Relaxed crystal structures

HfXe15N16H16O48F32 (Cm), relaxed in r2SCAN+D4:
{"group": "Cm", "cell": {"a": 19.197, "b": 11.194, "c": 19.89, "beta": 118.73}, "sites": [["Hf", "2a", 0, 0, 0], ["Xe", "2a", 0.0253, 0, 0.5471], ["Xe", "2a", 0.2797, 0, 0.5507], ["Xe", "2a", 0.3007, 0, 0.0534], ["Xe", "2a", 0.5274, 0, 0.5491], ["Xe", "2a", 0.5449, 0, 0.0489], ["Xe", "2a", 0.7811, 0, 0.5522], ["Xe", "2a", 0.8171, 0, 0.0507], ["Xe", "4b", 0.0729, 0.2513, 0.8836], ["Xe", "4b", 0.0903, 0.2482, 0.3833], ["Xe", "4b", 0.3085, 0.2419, 0.8751], ["Xe", "4b", 0.3348, 0.247, 0.381], ["N", "2a", 0.1362, 0, 0.7877], ["N", "2a", 0.1789, 0, 0.2871], ["N", "2a", 0.3899, 0, 0.7902], ["N", "2a", 0.437, 0, 0.2959], ["N", "2a", 0.6437, 0, 0.7916], ["N", "2a", 0.6811, 0, 0.2877], ["N", "2a", 0.8912, 0, 0.7936], ["N", "2a", 0.9303, 0, 0.2924], ["N", "4b", 0.1875, 0.2495, 0.6351], ["N", "4b", 0.2213, 0.2516, 0.1408], ["N", "4b", 0.4385, 0.2507, 0.6401], ["N", "4b", 0.471, 0.2475, 0.145], ["H", "2a", 0.0744, 0, 0.2049], ["H", "2a", 0.1763, 0, 0.7174], ["H", "2a", 0.3263, 0, 0.2288], ["H", "2a", 0.4342, 0, 0.7237], ["H", "2a", 0.5698, 0, 0.2232], ["H", "2a", 0.6814, 0, 0.7194], ["H", "2a", 0.8197, 0, 0.2281], ["H", "2a", 0.9377, 0, 0.7293], ["H", "4b", 0.0503, 0.2516, 0.7071], ["H", "4b", 0.1769, 0.241, 0.2068], ["H", "4b", 0.2975, 0.2473, 0.7048], ["H", "4b", 0.4325, 0.2496, 0.2166], ["O", "2a", 0.0703, 0, 0.7322], ["O", "2a", 0.0984, 0, 0.2614], ["O", "2a", 0.1538, 0, 0.8545], ["O", "2a", 0.2, 0, 0.2387], ["O", "2a", 0.1996, 0, 0.774], ["O", "2a", 0.2191, 0, 0.3557], ["O", "2a", 0.3253, 0, 0.733], ["O", "2a", 0.3614, 0, 0.2854], ["O", "2a", 0.4041, 0, 0.8562], ["O", "2a", 0.4447, 0, 0.2387], ["O", "2a", 0.4553, 0, 0.7801], ["O", "2a", 0.4883, 0, 0.3618], ["O", "2a", 0.5774, 0, 0.7373], ["O", "2a", 0.6062, 0, 0.2793], ["O", "2a", 0.6632, 0, 0.8589], ["O", "2a", 0.687, 0, 0.2294], ["O", "2a", 0.7061, 0, 0.7762], ["O", "2a", 0.7336, 0, 0.353], ["O", "2a", 0.8273, 0, 0.7368], ["O", "2a", 0.8546, 0, 0.2836], ["O", "2a", 0.9033, 0, 0.8597], ["O", "2a", 0.9361, 0, 0.2343], ["O", "2a", 0.9572, 0, 0.7858], ["O", "2a", 0.9822, 0, 0.3578], ["O", "4b", 0.0136, 0.2515, 0.65], ["O", "4b", 0.0371, 0.2577, 0.1997], ["O", "4b", 0.1379, 0.2503, 0.5685], ["O", "4b", 0.1556, 0.2401, 0.1505], ["O", "4b", 0.1775, 0.249, 0.6909], ["O", "4b", 0.2076, 0.2549, 0.0751], ["O", "4b", 0.2643, 0.2493, 0.6481], ["O", "4b", 0.2853, 0.2583, 0.1985], ["O", "4b", 0.3867, 0.2516, 0.5741], ["O", "4b", 0.4082, 0.2513, 0.1596], ["O", "4b", 0.4307, 0.2514, 0.6973], ["O", "4b", 0.4525, 0.2501, 0.0779], ["F", "2a", 0.0229, 0, 0.1065], ["F", "2a", 0.1055, 0, 0.0156], ["F", "2a", 0.1451, 0, 0.6238], ["F", "2a", 0.1636, 0, 0.4785], ["F", "2a", 0.2669, 0, 0.1367], ["F", "2a", 0.3382, 0, 0.9759], ["F", "2a", 0.3994, 0, 0.6274], ["F", "2a", 0.4116, 0, 0.4769], ["F", "2a", 0.5044, 0, 0.1277], ["F", "2a", 0.5879, 0, 0.9762], ["F", "2a", 0.6477, 0, 0.6251], ["F", "2a", 0.6664, 0, 0.4758], ["F", "2a", 0.7654, 0, 0.1157], ["F", "2a", 0.8754, 0, 0.9835], ["F", "2a", 0.8999, 0, 0.6333], ["F", "2a", 0.9095, 0, 0.4743], ["F", "4b", 0.1164, 0.2507, 0.7921], ["F", "4b", 0.2062, 0.2482, 0.4534], ["F", "4b", 0.2146, 0.2483, 0.3037], ["F", "4b", 0.2682, 0.2428, 0.9502], ["F", "4b", 0.3531, 0.2476, 0.7993], ["F", "4b", 0.4506, 0.2471, 0.4531], ["F", "4b", 0.469, 0.2512, 0.3088], ["F", "4b", 0.4836, 0.3363, 0.9646]]}

TiXe15N16H16O48F32 (Cm), relaxed in r2SCAN+D4:
{"group": "Cm", "cell": {"a": 19.321, "b": 11.189, "c": 19.835, "beta": 117.85}, "sites": [["Ti", "2a", 0.5, 0, 0], ["Xe", "2a", 0.0576, 0, 0.0664], ["Xe", "2a", 0.0654, 0, 0.5568], ["Xe", "2a", 0.2949, 0, 0.0651], ["Xe", "2a", 0.3186, 0, 0.5595], ["Xe", "2a", 0.5659, 0, 0.5572], ["Xe", "2a", 0.7754, 0, 0.047], ["Xe", "2a", 0.8213, 0, 0.5625], ["Xe", "4b", 0.094, 0.2515, 0.3907], ["Xe", "4b", 0.111, 0.2445, 0.8925], ["Xe", "4b", 0.3444, 0.2524, 0.3936], ["Xe", "4b", 0.3557, 0.2382, 0.8946], ["N", "2a", 0.1731, 0, 0.3118], ["N", "2a", 0.1837, 0, 0.7934], ["N", "2a", 0.4082, 0, 0.304], ["N", "2a", 0.4304, 0, 0.7961], ["N", "2a", 0.6667, 0, 0.2848], ["N", "2a", 0.6901, 0, 0.7955], ["N", "2a", 0.9212, 0, 0.3081], ["N", "2a", 0.9412, 0, 0.8004], ["N", "4b", 0, 0.2509, 0.6528], ["N", "4b", 0.218, 0.2485, 0.1569], ["N", "4b", 0.2497, 0.2509, 0.65], ["N", "4b", 0.4679, 0.2442, 0.1512], ["H", "2a", 0.0754, 0, 0.7247], ["H", "2a", 0.2145, 0, 0.2426], ["H", "2a", 0.323, 0, 0.7249], ["H", "2a", 0.4489, 0, 0.2345], ["H", "2a", 0.5814, 0, 0.7283], ["H", "2a", 0.6255, 0, 0.1786], ["H", "2a", 0.8322, 0, 0.7345], ["H", "2a", 0.9647, 0, 0.206], ["H", "4b", 0.0766, 0.2456, 0.2182], ["H", "4b", 0.2028, 0.2554, 0.7145], ["H", "4b", 0.327, 0.2505, 0.2213], ["H", "4b", 0.4601, 0.2479, 0.7237], ["O", "2a", 0.1081, 0, 0.7813], ["O", "2a", 0.109, 0, 0.2567], ["O", "2a", 0.1888, 0, 0.3783], ["O", "2a", 0.194, 0, 0.7374], ["O", "2a", 0.2324, 0, 0.8594], ["O", "2a", 0.2366, 0, 0.2988], ["O", "2a", 0.344, 0, 0.2484], ["O", "2a", 0.3548, 0, 0.7819], ["O", "2a", 0.4236, 0, 0.3703], ["O", "2a", 0.4444, 0, 0.7428], ["O", "2a", 0.4715, 0, 0.291], ["O", "2a", 0.4782, 0, 0.8633], ["O", "2a", 0.5994, 0, 0.2732], ["O", "2a", 0.6144, 0, 0.7846], ["O", "2a", 0.6787, 0, 0.2216], ["O", "2a", 0.6987, 0, 0.7385], ["O", "2a", 0.7255, 0, 0.3449], ["O", "2a", 0.7394, 0, 0.8609], ["O", "2a", 0.8541, 0, 0.2542], ["O", "2a", 0.8659, 0, 0.7906], ["O", "2a", 0.9306, 0, 0.3743], ["O", "2a", 0.9488, 0, 0.743], ["O", "2a", 0.9792, 0, 0.2965], ["O", "2a", 0.9914, 0, 0.8657], ["O", "4b", 0.0436, 0.2503, 0.1622], ["O", "4b", 0.0648, 0.2501, 0.7078], ["O", "4b", 0.167, 0.254, 0.0919], ["O", "4b", 0.1832, 0.2528, 0.6589], ["O", "4b", 0.2109, 0.2401, 0.2144], ["O", "4b", 0.2376, 0.2503, 0.5849], ["O", "4b", 0.2925, 0.2515, 0.1656], ["O", "4b", 0.3121, 0.2497, 0.7078], ["O", "4b", 0.4189, 0.2394, 0.0854], ["O", "4b", 0.4373, 0.2479, 0.6672], ["O", "4b", 0.4588, 0.2443, 0.2077], ["O", "4b", 0.4834, 0.2492, 0.5864], ["F", "2a", 0.0202, 0, 0.6334], ["F", "2a", 0.1112, 0, 0.4862], ["F", "2a", 0.1749, 0, 0.1431], ["F", "2a", 0.1806, 0, 0.9922], ["F", "2a", 0.2715, 0, 0.6351], ["F", "2a", 0.3653, 0, 0.4899], ["F", "2a", 0.3952, 0, 0.9665], ["F", "2a", 0.4118, 0, 0.1408], ["F", "2a", 0.5227, 0, 0.6352], ["F", "2a", 0.5353, 0, 0.0996], ["F", "2a", 0.5904, 0, 0.9973], ["F", "2a", 0.6104, 0, 0.4853], ["F", "2a", 0.7752, 0, 0.638], ["F", "2a", 0.8675, 0, 0.492], ["F", "2a", 0.9444, 0, 0.992], ["F", "2a", 0.959, 0, 0.156], ["F", "4b", 0.0506, 0.2529, 0.4641], ["F", "4b", 0.1383, 0.2484, 0.3148], ["F", "4b", 0.2248, 0.2313, 0.9596], ["F", "4b", 0.2407, 0.2652, 0.8156], ["F", "4b", 0.3003, 0.2541, 0.4665], ["F", "4b", 0.3885, 0.2494, 0.3173], ["F", "4b", 0.4844, 0.1672, 0.9739], ["F", "4b", 0.492, 0.245, 0.8179]]}

SiXe15N16H16O48F32 (Cm), relaxed in r2SCAN+D4:
{"group": "Cm", "cell": {"a": 19.132, "b": 11.152, "c": 19.819, "beta": 118.35}, "sites": [["Si", "2a", 0, 0, 0], ["Xe", "2a", 0.0164, 0, 0.5114], ["Xe", "2a", 0.2664, 0, 0.5128], ["Xe", "2a", 0.2927, 0, 0.0161], ["Xe", "2a", 0.5158, 0, 0.5115], ["Xe", "2a", 0.5349, 0, 0.0129], ["Xe", "2a", 0.7658, 0, 0.5088], ["Xe", "2a", 0.7761, 0, 0.0086], ["Xe", "4b", 0.0546, 0.2454, 0.8458], ["Xe", "4b", 0.0763, 0.2485, 0.3442], ["Xe", "4b", 0.3053, 0.2501, 0.8434], ["Xe", "4b", 0.326, 0.2504, 0.3435], ["N", "2a", 0.1278, 0, 0.7528], ["N", "2a", 0.173, 0, 0.2585], ["N", "2a", 0.3777, 0, 0.7532], ["N", "2a", 0.4224, 0, 0.2571], ["N", "2a", 0.6241, 0, 0.7513], ["N", "2a", 0.667, 0, 0.2533], ["N", "2a", 0.8738, 0, 0.7466], ["N", "2a", 0.9152, 0, 0.2506], ["N", "4b", 0.177, 0.2502, 0.6029], ["N", "4b", 0.2125, 0.246, 0.1027], ["N", "4b", 0.4273, 0.2497, 0.6032], ["N", "4b", 0.4647, 0.254, 0.1041], ["H", "2a", 0.0641, 0, 0.1879], ["H", "2a", 0.1705, 0, 0.6843], ["H", "2a", 0.3122, 0, 0.1903], ["H", "2a", 0.4212, 0, 0.6852], ["H", "2a", 0.5561, 0, 0.1877], ["H", "2a", 0.669, 0, 0.6846], ["H", "2a", 0.8041, 0, 0.1845], ["H", "2a", 0.9179, 0, 0.679], ["H", "4b", 0.0374, 0.2489, 0.6717], ["H", "4b", 0.1692, 0.245, 0.1704], ["H", "4b", 0.2875, 0.2497, 0.6701], ["H", "4b", 0.4213, 0.2504, 0.172], ["O", "2a", 0.0629, 0, 0.6964], ["O", "2a", 0.0952, 0, 0.2442], ["O", "2a", 0.1433, 0, 0.8192], ["O", "2a", 0.1844, 0, 0.2035], ["O", "2a", 0.1926, 0, 0.7409], ["O", "2a", 0.221, 0, 0.3256], ["O", "2a", 0.313, 0, 0.6965], ["O", "2a", 0.3468, 0, 0.2469], ["O", "2a", 0.3926, 0, 0.8194], ["O", "2a", 0.4305, 0, 0.1999], ["O", "2a", 0.4429, 0, 0.7418], ["O", "2a", 0.4736, 0, 0.323], ["O", "2a", 0.5599, 0, 0.6939], ["O", "2a", 0.5914, 0, 0.244], ["O", "2a", 0.6376, 0, 0.8171], ["O", "2a", 0.6742, 0, 0.1957], ["O", "2a", 0.69, 0, 0.741], ["O", "2a", 0.7185, 0, 0.3191], ["O", "2a", 0.809, 0, 0.6898], ["O", "2a", 0.8395, 0, 0.2408], ["O", "2a", 0.8886, 0, 0.8127], ["O", "2a", 0.9229, 0, 0.1932], ["O", "2a", 0.9392, 0, 0.7355], ["O", "2a", 0.9664, 0, 0.3165], ["O", "4b", 0.0039, 0.2492, 0.6152], ["O", "4b", 0.0294, 0.2458, 0.1606], ["O", "4b", 0.1263, 0.2504, 0.5369], ["O", "4b", 0.1473, 0.245, 0.114], ["O", "4b", 0.1686, 0.2502, 0.66], ["O", "4b", 0.1979, 0.2467, 0.0366], ["O", "4b", 0.2531, 0.2498, 0.6137], ["O", "4b", 0.2772, 0.2467, 0.1595], ["O", "4b", 0.3774, 0.2489, 0.5369], ["O", "4b", 0.3996, 0.2516, 0.1154], ["O", "4b", 0.4179, 0.2496, 0.6596], ["O", "4b", 0.4498, 0.2565, 0.0377], ["F", "2a", 0.0099, 0, 0.0872], ["F", "2a", 0.0915, 0, 0.0206], ["F", "2a", 0.136, 0, 0.5893], ["F", "2a", 0.1507, 0, 0.4404], ["F", "2a", 0.2561, 0, 0.0977], ["F", "2a", 0.3306, 0, 0.9384], ["F", "2a", 0.3861, 0, 0.5898], ["F", "2a", 0.4005, 0, 0.4382], ["F", "2a", 0.4938, 0, 0.0919], ["F", "2a", 0.5764, 0, 0.9381], ["F", "2a", 0.6353, 0, 0.5893], ["F", "2a", 0.6503, 0, 0.4367], ["F", "2a", 0.7393, 0, 0.091], ["F", "2a", 0.814, 0, 0.9314], ["F", "2a", 0.8858, 0, 0.5858], ["F", "2a", 0.9011, 0, 0.4382], ["F", "4b", 0.0124, 0.2418, 0.9201], ["F", "4b", 0.0966, 0.2484, 0.7675], ["F", "4b", 0.1918, 0.2482, 0.4167], ["F", "4b", 0.206, 0.2498, 0.2674], ["F", "4b", 0.2624, 0.2487, 0.917], ["F", "4b", 0.3479, 0.2502, 0.7653], ["F", "4b", 0.4419, 0.2507, 0.4153], ["F", "4b", 0.4564, 0.2504, 0.2668]]}

Zr(HF)(HNO3)15(XeF2)12(NO3)Xe3F7 (Cm), relaxed in r2SCAN+D4:
{"group": "Cm", "cell": {"a": 19.314, "b": 11.162, "c": 19.882, "beta": 118.34}, "sites": [["Zr", "2a", 0.5, 0, 0], ["Xe", "2a", 0.0148, 0, 0.0543], ["Xe", "2a", 0.0274, 0, 0.5488], ["Xe", "2a", 0.2586, 0, 0.0541], ["Xe", "2a", 0.2763, 0, 0.5523], ["Xe", "2a", 0.5258, 0, 0.5488], ["Xe", "2a", 0.7392, 0, 0.0439], ["Xe", "2a", 0.7783, 0, 0.5525], ["Xe", "4b", 0.0525, 0.2532, 0.3814], ["Xe", "4b", 0.0695, 0.2422, 0.8762], ["Xe", "4b", 0.2982, 0.252, 0.3838], ["Xe", "4b", 0.3136, 0.252, 0.8848], ["N", "2a", 0.1226, 0, 0.295], ["N", "2a", 0.1539, 0, 0.787], ["N", "2a", 0.3654, 0, 0.2962], ["N", "2a", 0.4012, 0, 0.7912], ["N", "2a", 0.6174, 0, 0.2889], ["N", "2a", 0.6493, 0, 0.7891], ["N", "2a", 0.8771, 0, 0.2967], ["N", "2a", 0.9038, 0, 0.7911], ["N", "4b", 0.1786, 0.2486, 0.1453], ["N", "4b", 0.206, 0.25, 0.6413], ["N", "4b", 0.4253, 0.2477, 0.1425], ["N", "4b", 0.4523, 0.2505, 0.6361], ["H", "2a", 0.0446, 0, 0.7186], ["H", "2a", 0.1665, 0, 0.228], ["H", "2a", 0.2919, 0, 0.7264], ["H", "2a", 0.4081, 0, 0.2283], ["H", "2a", 0.5407, 0, 0.7184], ["H", "2a", 0.6303, 0, 0.2007], ["H", "2a", 0.7944, 0, 0.7247], ["H", "2a", 0.9178, 0, 0.1937], ["H", "4b", 0.035, 0.2588, 0.2069], ["H", "4b", 0.1625, 0.252, 0.7098], ["H", "4b", 0.2875, 0.2486, 0.2152], ["H", "4b", 0.4139, 0.2513, 0.7076], ["O", "2a", 0.0587, 0, 0.2384], ["O", "2a", 0.0779, 0, 0.7749], ["O", "2a", 0.1368, 0, 0.3609], ["O", "2a", 0.1634, 0, 0.7308], ["O", "2a", 0.1873, 0, 0.2842], ["O", "2a", 0.203, 0, 0.8531], ["O", "2a", 0.3012, 0, 0.2396], ["O", "2a", 0.3274, 0, 0.7827], ["O", "2a", 0.3798, 0, 0.3621], ["O", "2a", 0.4094, 0, 0.7348], ["O", "2a", 0.4297, 0, 0.285], ["O", "2a", 0.4534, 0, 0.8571], ["O", "2a", 0.5474, 0, 0.2454], ["O", "2a", 0.5726, 0, 0.7749], ["O", "2a", 0.6505, 0, 0.3578], ["O", "2a", 0.6609, 0, 0.7342], ["O", "2a", 0.6664, 0, 0.2568], ["O", "2a", 0.6969, 0, 0.8558], ["O", "2a", 0.8099, 0, 0.2416], ["O", "2a", 0.8286, 0, 0.7808], ["O", "2a", 0.8844, 0, 0.3619], ["O", "2a", 0.9118, 0, 0.7341], ["O", "2a", 0.9356, 0, 0.2868], ["O", "2a", 0.9543, 0, 0.8568], ["O", "4b", 0, 0.2595, 0.151], ["O", "4b", 0.0177, 0.2491, 0.6907], ["O", "4b", 0.1302, 0.2517, 0.0789], ["O", "4b", 0.1423, 0.2519, 0.6522], ["O", "4b", 0.1678, 0.2439, 0.2007], ["O", "4b", 0.192, 0.2495, 0.5752], ["O", "4b", 0.2551, 0.251, 0.1587], ["O", "4b", 0.2707, 0.2488, 0.6974], ["O", "4b", 0.3738, 0.2513, 0.0775], ["O", "4b", 0.3899, 0.25, 0.6508], ["O", "4b", 0.4194, 0.2506, 0.2007], ["O", "4b", 0.4347, 0.2505, 0.5693], ["F", "2a", 0.0704, 0, 0.4756], ["F", "2a", 0.1333, 0, 0.1312], ["F", "2a", 0.1447, 0, 0.9784], ["F", "2a", 0.2351, 0, 0.631], ["F", "2a", 0.3178, 0, 0.4782], ["F", "2a", 0.3747, 0, 0.1364], ["F", "2a", 0.406, 0, 0.0105], ["F", "2a", 0.481, 0, 0.6245], ["F", "2a", 0.5705, 0, 0.4771], ["F", "2a", 0.5799, 0, 0.1082], ["F", "2a", 0.5982, 0, 0.9777], ["F", "2a", 0.734, 0, 0.6283], ["F", "2a", 0.8234, 0, 0.4809], ["F", "2a", 0.9003, 0, 0.9833], ["F", "2a", 0.9024, 0, 0.1407], ["F", "2a", 0.9836, 0, 0.625], ["F", "4b", 0.0081, 0.252, 0.4533], ["F", "4b", 0.0959, 0.2518, 0.3047], ["F", "4b", 0.1803, 0.2513, 0.792], ["F", "4b", 0.1836, 0.2398, 0.9491], ["F", "4b", 0.2526, 0.252, 0.4543], ["F", "4b", 0.3446, 0.2523, 0.309], ["F", "4b", 0.4504, 0.2513, 0.8007], ["F", "4b", 0.4795, 0.1659, 0.9649]]}
